Relaxed structures from a DFT study of an adlayer of Cp on W(110)

They can include metastable forms and reference structures, such as a clean host or a free molecule. Learned potentials proposed many of the starting structures, and made any amorphous part.

A slab (C40H40W100), relaxed in rev-vdW-DF2 with the first 50 atoms held:
180
Lattice="13.7347 0 0 -4.5782 12.9492 0 0 0 25" pbc="T T F"
W 0 0 6
W 2.747 0 6
W 5.494 0 6
W 8.241 0 6
W 10.988 0 6
W -0.916 2.59 6
W 1.831 2.59 6
W 4.578 2.59 6
W 7.325 2.59 6
W 10.072 2.59 6
W -1.831 5.18 6
W 0.916 5.18 6
W 3.663 5.18 6
W 6.41 5.18 6
W 9.156 5.18 6
W -2.747 7.769 6
W 0 7.769 6
W 2.747 7.769 6
W 5.494 7.769 6
W 8.241 7.769 6
W -3.663 10.359 6
W -0.916 10.359 6
W 1.831 10.359 6
W 4.578 10.359 6
W 7.325 10.359 6
W 0.916 1.295 8.243
W 3.663 1.295 8.243
W 6.41 1.295 8.243
W 9.157 1.295 8.243
W 11.903 1.295 8.243
W 0 3.885 8.243
W 2.747 3.885 8.243
W 5.494 3.885 8.243
W 8.241 3.885 8.243
W 10.988 3.885 8.243
W -0.916 6.475 8.243
W 1.831 6.475 8.243
W 4.578 6.475 8.243
W 7.325 6.475 8.243
W 10.072 6.475 8.243
W -1.831 9.064 8.243
W 0.916 9.064 8.243
W 3.663 9.064 8.243
W 6.409 9.064 8.243
W 9.157 9.064 8.243
W -2.747 11.654 8.243
W 0 11.654 8.243
W 2.747 11.654 8.243
W 5.494 11.654 8.243
W 8.241 11.654 8.243
W 4.591 2.604 10.441
W 0.923 12.937 10.44
W 2.734 -0.001 10.475
W 13.732 0 10.501
W -0.902 2.564 10.481
W 1.814 2.589 10.489
W 7.326 2.591 10.482
W 10.085 2.58 10.466
W -1.816 5.171 10.482
W 0.911 5.187 10.514
W 3.655 5.174 10.5
W 6.408 5.19 10.512
W 9.16 5.197 10.45
W -2.735 7.767 10.494
W 0.026 7.775 10.492
W 2.755 7.755 10.503
W 5.497 7.77 10.483
W 8.251 7.762 10.478
W 10.064 10.347 10.468
W -0.921 10.361 10.463
W 1.832 10.366 10.475
W 4.569 10.364 10.453
W 7.318 10.37 10.489
W 3.664 12.944 10.488
W 6.402 12.947 10.484
W 3.702 1.305 12.575
W 8.294 3.89 12.608
W 10.994 3.908 12.595
W 6.447 9.063 12.593
W -2.698 11.69 12.633
W 6.427 1.318 12.652
W 11.917 1.263 12.715
W 2.794 3.915 12.65
W 10.054 6.449 12.672
W 4.623 6.493 12.74
W 7.366 6.514 12.726
W -1.802 9.059 12.683
W 0.913 9.05 12.652
W 3.689 9.073 12.709
W 9.162 9.118 12.668
W 2.74 11.609 12.682
W 8.203 11.65 12.714
W 0.022 11.677 12.739
W 9.173 1.296 12.764
W -0.017 3.848 12.753
W 5.485 3.834 12.787
W -0.946 6.463 12.75
W 5.485 11.634 12.754
W 0.941 1.256 12.856
W 1.833 6.444 12.854
H 9.308 11.877 14.523
C 6.68 2.651 14.618
C 12.1 3.423 14.589
C 4.03 4.086 14.65
H 9.887 7.314 14.575
H 10.114 9.508 14.596
C 5.403 9.84 14.616
C 4.413 0.493 14.705
C 3.074 1.05 14.705
C 7.38 1.323 14.661
C 7.775 3.651 14.719
C 2.78 4.911 14.705
C 5.154 5.042 14.721
C 0.419 6.721 14.747
C 0.874 8.131 14.706
C -0.357 8.957 14.664
C 3.132 10.389 14.7
C -1.641 11.627 14.672
C -2.478 12.88 14.678
C 13.207 1.381 14.786
C 11.863 1.969 14.794
C 0.461 2.485 14.8
C 9.027 2.958 14.779
C 3.225 6.323 14.78
H 7.366 7.693 14.753
C -1.506 8.045 14.765
C 4.051 9.249 14.813
C 3.939 11.615 14.751
C 8.826 1.529 14.89
C -0.245 3.76 14.876
H 11.366 4.191 14.879
C 4.664 6.386 14.902
C -1.033 6.678 14.91
C 5.347 11.284 14.872
C -0.212 11.988 14.867
C 9.24 6.524 15.035
H 6.301 9.299 14.976
C 8.67 11.124 15.033
C 9.176 9.774 15.129
H 6.888 0.534 15.23
H 5.186 1.056 15.207
H 9.874 3.446 15.235
H 6.071 4.811 15.24
C 7.833 6.813 15.217
H 2.156 10.361 15.184
H -2.04 10.787 15.243
H 4.052 3.213 15.305
H 7.674 4.561 15.292
H 0.955 5.997 15.347
H 2.674 7.064 15.342
H -2.404 8.333 15.317
H -0.347 9.85 15.274
H 3.567 12.449 15.317
H 13.375 0.496 15.386
H 2.903 1.905 15.353
H 1.37 2.403 15.386
H 5.882 2.725 15.367
H 2.013 4.55 15.395
H 1.646 8.47 15.403
H 11.145 1.609 15.531
H 5.195 7.131 15.483
H 6.017 11.807 15.543
H -3.227 12.859 15.478
H 9.389 0.937 15.614
H 0.032 4.51 15.615
H -1.514 5.958 15.564
H 3.874 8.51 15.593
H 0.4 11.518 15.646
C 9.666 5.826 16.201
C 8.035 11.41 16.274
H 10.668 5.467 16.424
C 8.831 9.271 16.402
C 7.454 6.315 16.486
H 7.585 12.357 16.572
H 9.097 8.303 16.815
H 6.476 6.407 16.955
C 8.577 5.712 17.08
C 8.119 10.273 17.089
H 8.6 5.231 18.058
H 7.726 10.187 18.102
